Relaxed point defects in Mg2Si (Pnma)

Each is one defect in a periodic cell, named by the atoms that it adds and removes. Nearby atoms may have rearranged, and its site needn't be the most stable one. Unless it was free, the lattice is the bulk crystal's, which may come from another functional.

One interstitial H atom (HMg16Si8), relaxed in r2SCAN with the lattice free:
25
Lattice="7.0085 4.1578 -0.0171 -14.0722 0.091 0.0043 6.9782 8.3322 7.9771" pbc="T T T"
H -0.86 2.19 0.275
Mg -4.524 3.089 0.424
Mg 2.499 3.07 0.456
Si -1.881 3.144 1.031
Si -8.842 3.184 0.993
Mg 0.195 5.233 1.311
Mg -6.677 5.096 1.373
Mg 3.701 5.158 2.644
Mg -3.406 5.38 2.729
Si 8.667 7.257 2.946
Si 1.745 7.306 2.96
Mg -1.007 7.323 3.471
Mg 5.983 7.276 3.518
Mg 0.939 5.203 4.459
Mg -6.105 5.259 4.471
Si -1.773 5.257 4.989
Si -1.803 9.411 4.957
Mg 3.242 7.272 5.302
Mg -3.804 7.365 5.301
Mg -0.267 7.337 6.523
Mg -7.315 7.332 6.654
Si 1.682 9.324 6.965
Si 8.77 9.293 6.951
Mg 4.383 9.319 7.464
Mg -2.605 9.419 7.473
